Relaxed point defects in GaAlO3 (Pna21)

Each is one defect in a periodic cell, named by the atoms that it adds and removes. Nearby atoms may have rearranged, and its site needn't be the most stable one. Unless it was free, the lattice is the bulk crystal's, which may come from another functional.

One O vacancy (Al16Ga16O47, charge +2), loosely relaxed in r2SCAN:
79
Lattice="4.9313 8.5029 0 4.9313 -8.5029 0 4.9313 0 -9.1639" pbc="T T T"
O 11.449 4.163 -8.396
O 6.677 -1.43 -8.25
O 11.616 -1.39 -8.251
O 9.103 -0.141 -8.272
O 14.017 -0.045 -8.315
O 11.53 -4.19 -8.214
O 9.132 -2.891 -8.22
O 11.433 1.552 -8.2
O 9.19 2.788 -8.19
O 9.161 5.695 -8.223
O 6.648 1.443 -7.95
O 9.06 -5.68 -7.901
Ga 8.208 -7.243 -7.37
Ga 8.403 1.233 -7.297
Ga 5.868 2.959 -7.135
Ga 10.726 3.002 -7.013
Al 6.586 -1.337 -6.486
Al 11.478 -1.265 -6.483
Al 9.05 5.659 -6.461
Al 9.037 -2.961 -6.438
O 7.357 -2.837 -5.942
O 9.847 -1.49 -5.907
O 4.942 -1.393 -5.901
O 12.365 0.175 -5.897
O 7.402 5.808 -5.926
O 7.522 0.037 -5.833
O 9.757 1.618 -5.803
O 9.863 4.228 -5.78
O 7.245 -5.749 -5.744
O 9.922 -4.34 -5.694
O 4.933 1.586 -5.554
O 7.228 2.801 -5.572
Al 8.801 -5.637 -4.811
Al 6.601 1.225 -4.774
Al 11.397 1.395 -4.659
Ga 9.021 -0.382 -4.553
Ga 4.103 -0.23 -4.585
Al 8.922 2.88 -4.625
Ga 6.641 4.677 -4.646
Ga 6.542 -3.932 -4.546
O 10.644 0.058 -3.754
O 5.643 -5.648 -3.67
O 8.195 -4.383 -3.702
O 5.747 0.099 -3.678
O 3.19 1.418 -3.679
O 8.132 1.372 -3.672
O 8.148 4.184 -3.655
O 5.68 -2.778 -3.412
O 8.17 -1.57 -3.432
O 3.234 -1.436 -3.444
O 5.723 5.692 -3.414
Ga 8.979 -3.091 -2.599
Ga 3.978 -2.972 -2.603
Ga 6.485 -1.276 -2.634
Ga 6.465 7.256 -2.62
Al 5.77 -5.581 -1.882
Al 8.179 1.349 -1.878
Al 3.362 1.36 -1.886
O 4.927 -7.025 -1.337
O 7.372 -0.123 -1.253
O 4.997 1.448 -1.283
O 2.479 2.776 -1.314
O 4.917 -4.168 -1.214
O 2.441 -0.059 -1.23
O 7.422 2.785 -1.241
O 4.87 4.318 -1.155
O 2.58 -2.758 -1.112
O 7.502 -2.786 -1.094
O 5.031 -1.527 -1.117
O 5.047 7.015 -1.143
Al 5.789 2.851 -0.499
Al 5.838 -2.888 -0.066
Al 3.353 -1.407 -0.09
Al 8.33 -1.387 -0.112
Ga 5.753 0.099 -0.102
Al 5.83 5.659 -0.112
Ga 3.378 -4.509 -0.028
Ga 0.859 0.306 -0.047
Ga 3.235 4.056 -0.049

One O vacancy (Al16Ga16O47, charge +1, atomic moments summing to 0.5 μB), loosely relaxed in r2SCAN:
79
Lattice="4.9313 8.5029 0 4.9313 -8.5029 0 4.9313 0 -9.1639" pbc="T T T"
O 11.454 4.172 -8.395
O 9.077 -0.109 -8.251
O 14.011 -0.042 -8.303
O 11.534 -4.18 -8.245
O 9.126 -2.871 -8.237
O 6.672 -1.429 -8.241
O 11.612 -1.399 -8.213
O 11.473 1.555 -8.18
O 9.212 2.795 -8.19
O 9.144 5.692 -8.197
O 9.071 -5.692 -7.982
O 6.638 1.451 -8.012
Ga 8.262 -7.23 -7.297
Ga 8.36 1.275 -7.255
Ga 5.858 2.966 -7.192
Ga 10.768 2.981 -7.008
Al 9.017 -2.948 -6.459
Al 6.558 -1.325 -6.474
Al 11.482 -1.327 -6.426
Al 9.005 5.613 -6.427
O 7.345 -2.822 -5.946
O 9.825 -1.486 -5.905
O 4.911 -1.432 -5.895
O 12.361 0.13 -5.869
O 7.36 5.722 -5.855
O 9.895 -4.351 -5.811
O 7.485 0.048 -5.816
O 9.808 1.599 -5.794
O 9.891 4.207 -5.784
O 7.31 -5.77 -5.737
O 4.889 1.527 -5.675
O 7.34 2.711 -5.746
Al 6.555 1.31 -4.751
Al 8.925 -5.634 -4.741
Al 11.43 1.391 -4.661
Al 8.947 2.864 -4.652
Ga 9.007 -0.359 -4.562
Ga 4.103 -0.241 -4.594
Ga 6.554 -3.931 -4.55
Ga 6.528 4.498 -4.536
O 5.667 -5.647 -3.677
O 8.196 -4.35 -3.715
O 5.738 0.104 -3.694
O 10.642 0.069 -3.749
O 3.212 1.411 -3.672
O 8.133 1.386 -3.683
O 8.178 4.161 -3.68
O 5.685 -2.77 -3.411
O 8.167 -1.539 -3.417
O 3.246 -1.427 -3.424
O 5.71 5.735 -3.41
Ga 8.978 -3.07 -2.599
Ga 3.97 -2.983 -2.63
Ga 6.475 -1.254 -2.628
Ga 6.468 7.27 -2.624
Al 5.773 -5.577 -1.891
Al 3.376 1.36 -1.881
Al 8.161 1.363 -1.886
O 4.917 -7.018 -1.359
O 4.999 1.442 -1.255
O 2.487 2.784 -1.327
O 7.408 2.803 -1.253
O 4.921 -4.155 -1.232
O 2.437 -0.054 -1.233
O 7.365 -0.108 -1.236
O 2.58 -2.751 -1.11
O 7.499 -2.765 -1.089
O 5.039 -1.501 -1.099
O 4.868 4.339 -1.143
O 5.04 7.028 -1.12
Al 5.784 2.858 -0.497
Al 5.836 -2.874 -0.073
Al 3.35 -1.385 -0.083
Al 8.32 -1.379 -0.088
Ga 0.836 0.308 -0.063
Al 5.822 5.671 -0.091
Ga 3.376 -4.498 -0.047
Ga 5.754 0.114 -0.044
Ga 3.245 4.06 -0.048

One Ga vacancy (Al16Ga15O48, charge -3), loosely relaxed in r2SCAN:
79
Lattice="4.9313 8.5029 0 4.9313 -8.5029 0 4.9313 0 -9.1639" pbc="T T T"
Ga 10.715 0.241 -9.162
O 11.561 -4.161 -8.267
O 9.088 -0.08 -8.261
O 11.545 4.275 -8.284
O 9.167 -2.855 -8.223
O 6.742 -1.561 -8.219
O 11.57 -1.406 -8.231
O 9.162 5.608 -8.222
O 13.97 -0.234 -8.115
O 9.042 -5.66 -7.952
O 11.559 1.426 -7.97
O 9.114 2.807 -7.99
O 6.622 1.478 -7.89
Ga 8.42 -7.304 -7.296
Ga 8.29 1.277 -7.254
Ga 5.868 2.975 -7.246
Ga 10.819 2.971 -7.179
Al 9.012 -2.925 -6.456
Al 6.53 -1.253 -6.531
Al 11.503 -1.283 -6.458
Al 9.041 5.593 -6.452
O 7.369 -2.734 -5.885
O 9.846 -1.464 -5.902
O 7.384 5.745 -5.922
O 9.899 -4.329 -5.79
O 4.933 -1.481 -5.846
O 7.436 0.096 -5.771
O 12.345 0.123 -5.763
O 9.899 4.183 -5.786
O 9.753 1.526 -5.683
O 7.268 -5.69 -5.642
O 4.799 1.496 -5.638
O 7.285 2.827 -5.6
Al 8.942 -5.618 -4.635
Ga 6.571 -3.954 -4.587
Ga 9.007 -0.26 -4.604
Ga 4.077 -0.248 -4.582
Al 6.478 1.404 -4.647
Al 11.417 1.414 -4.632
Al 8.954 2.879 -4.628
Ga 6.575 4.531 -4.601
O 8.208 -4.266 -3.675
O 5.709 0.079 -3.666
O 10.628 0.079 -3.707
O 8.194 4.2 -3.662
O 5.657 -5.624 -3.632
O 3.164 1.429 -3.606
O 8.094 1.408 -3.64
O 5.625 2.847 -3.615
O 3.216 -1.482 -3.482
O 5.714 -2.791 -3.401
O 8.176 -1.44 -3.418
O 5.749 5.723 -3.435
Ga 3.998 -2.952 -2.598
Ga 8.997 -2.939 -2.566
Ga 6.478 -1.265 -2.604
Ga 6.443 7.304 -2.552
Al 8.261 1.32 -1.856
Al 5.758 -5.603 -1.827
Al 3.263 1.29 -1.81
Al 5.751 2.901 -1.846
O 4.917 -6.99 -1.369
O 2.562 -0.197 -1.307
O 4.94 1.447 -1.291
O 2.504 2.801 -1.312
O 7.394 2.764 -1.308
O 4.915 -4.154 -1.201
O 7.361 -0.083 -1.21
O 4.888 4.286 -1.202
O 4.979 6.827 -1.214
O 2.608 -2.82 -1.112
O 7.495 -2.739 -1.092
O 5.051 -1.507 -1.127
Al 5.848 -2.847 -0.067
Al 8.394 -1.356 -0.084
Al 3.3 -1.348 -0.079
Al 5.864 5.651 -0.052
Ga 3.313 -4.51 -0.034
Ga 3.32 3.988 -0.005

One Ga vacancy (Al16Ga15O48, charge -2, atomic moments summing to 0.8 μB), loosely relaxed in r2SCAN:
79
Lattice="4.9313 8.5029 0 4.9313 -8.5029 0 4.9313 0 -9.1639" pbc="T T T"
O 11.563 -4.176 -8.261
O 9.091 -0.076 -8.26
O 11.54 4.278 -8.277
O 9.181 -2.848 -8.216
O 6.746 -1.55 -8.205
O 11.631 -1.386 -8.215
O 9.16 5.636 -8.215
O 14.02 -0.146 -8.148
O 9.053 -5.653 -7.953
O 11.548 1.434 -7.976
O 6.623 1.51 -7.979
O 9.073 2.803 -7.983
Ga 8.373 -7.25 -7.249
Ga 8.319 1.254 -7.219
Ga 5.847 3.016 -7.192
Ga 10.799 2.976 -7.185
Al 9.007 -2.922 -6.451
Al 6.531 -1.301 -6.507
Al 11.494 -1.292 -6.441
Al 9.025 5.574 -6.445
O 7.366 -2.756 -5.868
O 4.906 -1.477 -5.873
O 9.833 -1.455 -5.902
O 7.368 5.729 -5.914
O 9.894 -4.317 -5.773
O 7.411 0.105 -5.812
O 12.366 0.116 -5.78
O 9.896 4.169 -5.786
O 7.278 -5.713 -5.654
O 4.822 1.519 -5.675
O 9.75 1.518 -5.689
O 7.275 2.796 -5.645
Al 8.944 -5.619 -4.627
Ga 6.565 -3.968 -4.57
Ga 4.07 -0.273 -4.573
Ga 9.007 -0.261 -4.594
Al 6.472 1.402 -4.644
Al 11.421 1.41 -4.631
Al 8.952 2.869 -4.634
Ga 6.563 4.541 -4.582
O 8.2 -4.28 -3.661
O 5.705 0.071 -3.685
O 10.637 0.074 -3.716
O 8.092 1.398 -3.653
O 8.184 4.183 -3.675
O 5.658 -5.633 -3.634
O 3.181 1.418 -3.62
O 5.635 2.848 -3.621
O 3.209 -1.497 -3.475
O 5.701 -2.789 -3.407
O 8.165 -1.443 -3.423
O 5.742 5.731 -3.422
Ga 3.989 -2.974 -2.602
Ga 8.992 -2.939 -2.568
Ga 6.469 -1.267 -2.605
Ga 6.443 7.312 -2.544
Al 8.258 1.321 -1.862
Al 5.756 -5.611 -1.822
Al 3.277 1.284 -1.821
Al 5.758 2.91 -1.846
O 4.919 -7.01 -1.367
O 2.57 -0.195 -1.302
O 4.951 1.451 -1.297
O 2.5 2.782 -1.299
O 7.402 2.768 -1.311
O 4.918 -4.156 -1.202
O 7.372 -0.085 -1.207
O 4.89 4.292 -1.194
O 4.982 6.841 -1.203
O 2.614 -2.823 -1.103
O 7.5 -2.749 -1.086
O 5.074 -1.495 -1.107
Al 5.856 -2.85 -0.064
Al 3.307 -1.349 -0.077
Al 8.405 -1.349 -0.103
Ga 3.311 -4.505 -0.033
Ga 5.785 0.242 -0.008
Ga 3.319 4 -0.022
Al 5.869 5.658 -0.048

One Al vacancy (Al15Ga16O48, charge -3), loosely relaxed in r2SCAN:
79
Lattice="4.9313 8.5029 0 4.9313 -8.5029 0 4.9313 0 -9.1639" pbc="T T T"
Ga 8.33 4.041 -9.131
O 11.543 -4.187 -8.303
O 9.105 -0.06 -8.282
O 9.167 -2.816 -8.217
O 11.608 -1.396 -8.213
O 6.777 -1.214 -8.168
O 14.001 -0.07 -8.237
O 8.95 5.633 -8.184
O 11.596 4.33 -8.14
O 9.05 -5.669 -8.018
O 11.53 1.416 -7.97
O 6.59 1.458 -7.996
O 9.07 2.776 -7.95
Ga 5.839 2.997 -7.26
Ga 8.324 -7.215 -7.216
Ga 8.302 1.228 -7.211
Ga 10.813 3.009 -7.249
Al 9.009 -2.943 -6.457
Al 6.558 -1.316 -6.468
Al 9.027 5.548 -6.468
Al 11.503 -1.326 -6.446
O 7.38 -2.757 -5.868
O 4.912 -1.491 -5.892
O 9.845 -1.485 -5.897
O 7.374 5.715 -5.868
O 9.903 -4.352 -5.81
O 7.437 0.096 -5.764
O 12.374 0.083 -5.788
O 9.9 4.146 -5.767
O 7.294 -5.78 -5.652
O 4.816 1.486 -5.675
O 7.288 2.753 -5.669
O 9.749 1.459 -5.634
Al 8.946 -5.645 -4.637
Ga 6.557 -3.98 -4.593
Ga 4.093 -0.279 -4.59
Ga 9.047 -0.278 -4.567
Al 6.493 1.38 -4.639
Al 11.424 1.363 -4.621
Al 8.964 2.849 -4.638
Ga 6.562 4.506 -4.589
O 8.183 -4.299 -3.714
O 5.726 0.049 -3.687
O 10.681 0.022 -3.674
O 8.193 4.173 -3.69
O 5.654 -5.668 -3.606
O 3.195 1.409 -3.615
O 8.117 1.404 -3.607
O 5.653 2.831 -3.645
O 5.708 -2.794 -3.421
O 8.172 -1.479 -3.446
O 3.232 -1.446 -3.442
O 5.719 5.676 -3.417
Ga 4.008 -2.972 -2.617
Ga 8.965 -2.979 -2.555
Ga 6.501 -1.28 -2.574
Ga 6.463 7.155 -2.49
Al 5.744 2.956 -1.852
Al 5.773 -5.563 -1.815
Al 3.31 1.331 -1.834
Al 8.248 1.33 -1.824
O 4.956 -7.012 -1.272
O 4.971 1.458 -1.315
O 2.478 2.766 -1.273
O 7.401 2.798 -1.321
O 4.713 4.23 -1.326
O 4.92 -4.148 -1.206
O 2.736 -2.721 -1.213
O 7.457 -2.684 -1.154
O 2.455 -0.079 -1.219
O 7.357 -0.056 -1.204
O 4.942 7.196 -1.224
O 5.087 -1.45 -1.1
Al 5.851 -2.844 -0.078
Al 8.415 -1.453 -0.058
Al 3.321 -1.401 -0.05
Ga 3.181 -4.39 -0.036
Ga 0.845 0.156 -0.007
Ga 5.794 0.227 -0.02

One Al vacancy (Al15Ga16O48, charge -2, atomic moments summing to 0.8 μB), loosely relaxed in r2SCAN:
79
Lattice="4.9313 8.5029 0 4.9313 -8.5029 0 4.9313 0 -9.1639" pbc="T T T"
Ga 8.316 4.038 -9.135
O 11.539 -4.184 -8.296
O 9.104 -0.057 -8.276
O 9.15 -2.836 -8.219
O 11.614 -1.397 -8.21
O 6.771 -1.22 -8.175
O 14.002 -0.069 -8.236
O 8.983 5.615 -8.182
O 11.591 4.305 -8.097
O 8.999 -5.617 -8.004
O 11.537 1.432 -7.984
O 6.562 1.472 -8.001
O 9.075 2.77 -7.961
Ga 8.328 -7.218 -7.219
Ga 8.266 1.227 -7.226
Ga 5.823 3.011 -7.25
Ga 10.742 2.893 -7.124
Al 6.552 -1.311 -6.47
Al 9.017 5.551 -6.457
Al 9.031 -2.932 -6.447
Al 11.504 -1.315 -6.441
O 7.364 -2.803 -5.938
O 4.908 -1.488 -5.892
O 9.845 -1.472 -5.897
O 7.369 5.724 -5.862
O 9.909 -4.343 -5.805
O 7.442 0.094 -5.768
O 12.375 0.097 -5.789
O 9.9 4.147 -5.769
O 7.279 -5.765 -5.667
O 4.811 1.507 -5.698
O 9.767 1.492 -5.659
O 7.299 2.748 -5.675
Al 8.95 -5.637 -4.641
Ga 6.559 -3.976 -4.577
Ga 4.091 -0.281 -4.586
Ga 9.043 -0.277 -4.56
Al 6.493 1.385 -4.647
Al 11.428 1.368 -4.61
Al 8.956 2.849 -4.623
Ga 6.569 4.507 -4.585
O 8.19 -4.294 -3.712
O 10.671 0.037 -3.676
O 5.724 0.056 -3.697
O 5.653 2.832 -3.652
O 8.193 4.175 -3.681
O 5.657 -5.663 -3.609
O 3.195 1.415 -3.624
O 8.118 1.405 -3.607
O 8.164 -1.494 -3.463
O 5.708 -2.782 -3.43
O 3.225 -1.437 -3.429
O 5.724 5.671 -3.409
Ga 4.009 -2.961 -2.63
Ga 6.499 -1.271 -2.582
Ga 8.975 -2.978 -2.545
Ga 6.444 7.17 -2.508
Al 5.738 2.939 -1.868
Al 5.791 -5.569 -1.821
Al 3.311 1.317 -1.84
Al 8.244 1.329 -1.821
O 4.949 -6.997 -1.263
O 4.972 1.445 -1.325
O 2.493 2.761 -1.275
O 7.392 2.806 -1.302
O 4.751 4.233 -1.291
O 4.945 -4.144 -1.217
O 2.751 -2.762 -1.183
O 2.449 -0.095 -1.221
O 7.354 -0.062 -1.207
O 4.95 7.19 -1.227
O 7.479 -2.693 -1.145
O 5.085 -1.456 -1.094
Ga 3.261 -4.391 -0.115
Al 5.867 -2.84 -0.08
Al 8.423 -1.453 -0.055
Al 3.326 -1.393 -0.049
Ga 0.84 0.154 -0.008
Ga 5.793 0.226 -0.024

One interstitial O atom (Al16Ga16O49, charge -2), loosely relaxed in r2SCAN:
81
Lattice="4.9313 8.5029 0 4.9313 -8.5029 0 4.9313 0 -9.1639" pbc="T T T"
Ga 8.231 -4.501 -9.161
Ga 10.721 0.245 -9.128
Ga 5.794 0.362 -9.106
O 11.467 -4.389 -8.702
O 9.109 -2.851 -8.27
O 14.022 -0.054 -8.29
O 9.051 -0.05 -8.26
O 11.517 4.325 -8.267
O 6.689 -1.401 -8.225
O 11.643 -1.376 -8.24
O 9.113 5.649 -8.221
O 9.073 -5.688 -7.979
O 11.562 1.476 -7.997
O 9.081 2.812 -7.956
O 6.587 1.519 -7.901
Ga 8.337 -7.248 -7.154
Ga 8.312 1.281 -7.17
Ga 10.804 2.985 -7.162
Ga 5.852 3.19 -7.191
O 11.052 -3.283 -6.638
Al 6.746 -1.335 -6.453
Al 9.231 -3.002 -6.422
Al 11.509 -1.502 -6.412
Al 9.172 5.656 -6.432
O 5.113 -1.41 -5.964
O 7.5 -2.815 -5.905
O 9.797 -1.361 -5.881
O 7.451 0.135 -5.773
O 12.294 0.089 -5.814
O 9.917 4.182 -5.786
O 9.712 1.535 -5.663
O 7.223 2.791 -5.664
O 7.198 -5.767 -5.642
O 9.594 -4.583 -5.63
O 4.73 1.362 -5.627
O 7.84 6.133 -5.471
Ga 6.538 4.605 -4.781
Ga 4.065 -0.385 -4.681
Ga 6.589 -3.982 -4.608
Ga 9.004 -0.259 -4.58
Al 6.411 1.379 -4.631
Al 11.37 1.352 -4.639
Al 8.923 2.88 -4.61
Al 8.87 -5.738 -4.534
O 5.682 0.027 -3.68
O 8.075 4.175 -3.699
O 5.592 -5.65 -3.595
O 8.094 -4.368 -3.562
O 10.605 0.066 -3.63
O 3.102 1.365 -3.626
O 8.087 1.412 -3.623
O 5.582 2.744 -3.583
O 5.674 -2.786 -3.469
O 5.7 5.692 -3.463
O 8.154 -1.456 -3.431
O 3.303 -1.316 -3.203
Ga 3.954 -3.007 -2.692
Ga 8.921 -2.983 -2.638
Ga 6.453 -1.275 -2.609
Ga 6.441 7.214 -2.585
Al 3.329 1.214 -1.888
Al 8.254 1.347 -1.851
Al 5.76 2.9 -1.853
Al 5.813 -5.513 -1.811
O 2.557 2.696 -1.369
O 4.963 -6.974 -1.266
O 4.799 -4.114 -1.307
O 4.959 1.434 -1.274
O 7.41 2.791 -1.294
O 7.48 -2.679 -1.173
O 7.381 -0.057 -1.218
O 4.888 4.324 -1.212
O 2.512 -2.73 -1.119
O 5.053 -1.447 -1.068
O 2.368 -0.079 -1.144
O 5.005 6.961 -1.133
Al 5.84 -2.833 -0.087
Al 3.365 -1.392 -0.068
Al 8.306 -1.366 -0.097
Ga 3.352 3.902 -0.066
Al 5.832 5.65 -0.067

One interstitial O atom (Al16Ga16O49, charge -1, atomic moments summing to 0.9 μB), loosely relaxed in r2SCAN:
81
Lattice="4.9313 8.5029 0 4.9313 -8.5029 0 4.9313 0 -9.1639" pbc="T T T"
Ga 8.242 -4.52 -9.159
Ga 10.707 0.241 -9.156
Ga 5.779 0.296 -9.152
O 11.499 -4.319 -8.497
O 9.067 -0.072 -8.267
O 14.02 -0.084 -8.283
O 11.536 4.315 -8.274
O 9.161 -2.87 -8.216
O 6.702 -1.413 -8.228
O 11.628 -1.405 -8.214
O 9.146 5.653 -8.236
O 9.074 -5.76 -8.031
O 6.606 1.455 -7.952
O 11.539 1.456 -8.007
O 9.08 2.803 -7.979
Ga 8.311 -7.28 -7.194
Ga 8.334 1.265 -7.19
Ga 5.834 3.03 -7.207
Ga 10.799 2.981 -7.18
Al 6.713 -1.307 -6.456
Al 9.196 5.665 -6.472
Al 9.18 -2.953 -6.392
Al 11.475 -1.383 -6.401
O 11.209 -3.25 -6.347
O 7.47 -2.784 -5.892
O 5.09 -1.394 -5.916
O 9.769 -1.331 -5.885
O 9.585 -4.576 -5.769
O 7.447 0.143 -5.775
O 12.294 0.142 -5.804
O 9.911 4.193 -5.803
O 7.195 -5.744 -5.655
O 9.71 1.545 -5.685
O 7.207 2.767 -5.671
O 4.749 1.387 -5.636
O 7.832 6.19 -5.583
Al 8.856 -5.708 -4.599
Ga 6.576 -3.971 -4.621
Ga 4.088 -0.291 -4.64
Ga 8.988 -0.243 -4.56
Al 6.438 1.381 -4.636
Al 11.361 1.38 -4.645
Al 8.92 2.888 -4.642
Ga 6.46 4.463 -4.635
O 5.695 0.067 -3.655
O 10.615 0.074 -3.652
O 8.103 4.198 -3.72
O 5.587 -5.65 -3.626
O 8.119 -4.349 -3.613
O 3.117 1.39 -3.623
O 8.085 1.424 -3.625
O 5.597 2.82 -3.619
O 5.689 -2.799 -3.441
O 8.153 -1.443 -3.401
O 5.689 5.69 -3.436
O 3.294 -1.355 -3.283
Ga 3.973 -3.002 -2.665
Ga 8.91 -2.983 -2.622
Ga 6.444 -1.274 -2.61
Ga 6.456 7.227 -2.615
Al 5.769 -5.555 -1.863
Al 3.298 1.268 -1.867
Al 8.233 1.323 -1.851
Al 5.755 2.915 -1.852
O 4.952 -7.018 -1.299
O 4.84 -4.148 -1.268
O 4.943 1.451 -1.297
O 2.496 2.736 -1.34
O 7.409 2.786 -1.312
O 2.394 -0.092 -1.175
O 7.363 -0.082 -1.205
O 4.88 4.326 -1.211
O 2.554 -2.753 -1.108
O 7.491 -2.729 -1.134
O 5.053 -1.481 -1.078
O 5.031 6.979 -1.127
Al 5.846 -2.864 -0.076
Al 3.379 -1.404 -0.063
Al 8.302 -1.389 -0.079
Al 5.848 5.639 -0.078
Ga 3.324 3.927 -0.044

One interstitial Ga atom (Al16Ga17O48, charge +3), loosely relaxed in r2SCAN:
81
Lattice="4.9313 8.5029 0 4.9313 -8.5029 0 4.9313 0 -9.1639" pbc="T T T"
Ga 8.183 -4.558 -9.15
O 9.064 5.599 -8.362
O 9.079 -0.054 -8.339
O 14.006 -0.113 -8.303
O 11.499 4.306 -8.272
O 11.626 -4.197 -8.187
O 9.135 -2.86 -8.231
O 6.636 -1.394 -8.24
O 11.589 -1.432 -8.241
O 9.034 -5.743 -8.015
O 6.616 1.45 -8.026
O 11.514 1.468 -8.027
O 8.988 2.947 -7.975
Ga 8.291 -7.299 -7.293
Ga 8.329 1.241 -7.25
Ga 5.76 2.906 -7.208
Ga 10.801 2.979 -7.182
Ga 8.278 4.505 -7.034
Al 9.002 -2.897 -6.457
Al 6.468 -1.309 -6.454
Al 11.534 -1.288 -6.461
O 7.349 -2.746 -5.9
O 9.867 -1.449 -5.934
O 9.888 -4.315 -5.825
O 4.863 -1.376 -5.782
O 7.433 0.128 -5.825
O 12.369 0.162 -5.833
O 9.765 1.615 -5.78
O 9.761 4.288 -5.752
O 7.453 5.734 -5.836
O 7.253 -5.655 -5.674
O 4.866 1.57 -5.715
O 7.335 2.918 -5.721
Al 9.059 5.814 -4.819
Al 8.959 -5.585 -4.672
Al 6.528 1.411 -4.664
Al 11.398 1.426 -4.694
Ga 6.648 -4.002 -4.612
Ga 9.007 -0.294 -4.64
Ga 4.12 -0.039 -4.62
Al 8.974 2.877 -4.611
Ga 6.462 4.491 -4.555
O 10.634 0.097 -3.76
O 5.642 -5.624 -3.655
O 8.223 -4.284 -3.664
O 3.19 1.433 -3.678
O 8.135 1.461 -3.678
O 5.69 2.88 -3.675
O 8.252 4.386 -3.745
O 5.573 -2.79 -3.571
O 3.317 -1.504 -3.56
O 5.727 0.154 -3.65
O 5.732 5.772 -3.468
O 8.132 -1.426 -3.446
Ga 8.983 -2.895 -2.652
Ga 6.429 -1.261 -2.661
Ga 6.477 7.285 -2.687
Ga 4.006 -2.965 -2.317
Al 5.726 -5.629 -1.88
Al 3.315 1.272 -1.895
Al 8.225 1.268 -1.887
Al 5.8 2.915 -1.891
O 2.448 2.708 -1.366
O 7.457 2.779 -1.366
O 4.946 -7.1 -1.346
O 2.431 -0.152 -1.289
O 4.942 1.495 -1.31
O 4.921 4.335 -1.314
O 7.428 -2.801 -1.178
O 4.987 -1.594 -1.18
O 7.311 -0.122 -1.228
O 5.002 6.965 -1.172
O 4.926 -4.219 -1.147
O 2.554 -2.786 -1.079
Ga 3.3 3.996 -0.354
Al 8.288 -1.427 -0.093
Al 5.792 5.625 -0.068
Al 5.835 -2.876 -0.036
Al 3.335 -1.403 -0.037
Ga 0.831 0.241 -0.033
Ga 5.781 0.283 -0.039

One interstitial Ga atom (Al16Ga17O48, charge +1), loosely relaxed in r2SCAN:
81
Lattice="4.9313 8.5029 0 4.9313 -8.5029 0 4.9313 0 -9.1639" pbc="T T T"
O 11.8 -3.937 -8.663
O 11.593 -1.363 -8.278
O 9.072 -0.091 -8.28
O 13.948 -0.048 -8.291
O 11.475 4.296 -8.281
O 9.194 -2.891 -8.2
O 6.716 -1.469 -8.221
O 9.192 5.733 -8.247
O 8.803 -5.827 -8.078
O 6.616 1.131 -8.015
O 11.278 1.474 -7.996
O 8.832 2.97 -7.795
Ga 12.953 1.174 -7.311
Ga 5.477 2.42 -7.288
Ga 8.354 1.205 -7.21
Ga 10.739 3.046 -7.117
Ga 7.051 3.902 -6.967
Al 11.508 -1.335 -6.504
Al 6.622 -1.22 -6.466
Al 9.183 5.686 -6.474
Al 9.046 -2.91 -6.402
O 7.437 5.609 -6.061
O 7.382 -2.717 -5.9
O 9.887 -1.428 -5.918
O 4.969 -1.348 -5.908
O 12.378 0.067 -5.833
O 7.498 0.173 -5.767
O 9.953 4.251 -5.753
O 7.314 -5.759 -5.715
O 9.791 1.57 -5.672
O 4.902 1.541 -5.638
O 9.837 -4.187 -5.516
O 7.467 2.835 -5.395
Al 11.449 1.437 -4.653
Al 8.956 -5.577 -4.638
Ga 6.585 -3.886 -4.574
Ga 4.147 -0.195 -4.596
Ga 9.101 -0.189 -4.615
Al 6.561 1.432 -4.554
Al 9.028 2.908 -4.5
Ga 6.519 4.461 -4.357
O 10.7 0.128 -3.696
O 3.223 1.409 -3.681
O 5.7 -5.612 -3.613
O 8.117 -4.337 -3.597
O 5.746 0.122 -3.642
O 8.186 1.411 -3.564
O 5.654 2.859 -3.558
O 8.221 4.265 -3.592
O 3.254 -1.429 -3.508
O 8.237 -1.389 -3.53
O 5.723 -2.707 -3.442
O 5.735 5.768 -3.345
Ga 8.915 -2.915 -2.701
Ga 6.58 -1.226 -2.658
Ga 6.517 7.296 -2.659
Ga 4.048 -2.885 -2.605
Al 3.314 1.267 -1.913
Al 5.792 -5.533 -1.839
Al 8.264 1.359 -1.805
Al 5.792 2.935 -1.804
O 4.989 -6.999 -1.289
O 7.516 -2.526 -1.335
O 2.459 -0.135 -1.261
O 4.908 1.527 -1.262
O 2.51 2.713 -1.341
O 7.435 2.818 -1.301
O 4.908 -4.121 -1.226
O 7.333 -0.012 -1.21
O 4.922 4.387 -1.248
O 2.588 -2.773 -1.083
O 4.969 -1.45 -1.139
O 5.071 7.073 -1.105
Al 5.822 -2.766 -0.194
Ga 3.442 3.91 -0.227
Al 3.361 -1.403 -0.057
Al 8.296 -1.372 -0.102
Ga 0.801 0.152 -0.116
Ga 5.723 0.245 -0.08
Al 5.856 5.674 -0.055
Ga 3.274 -4.446 -0.024
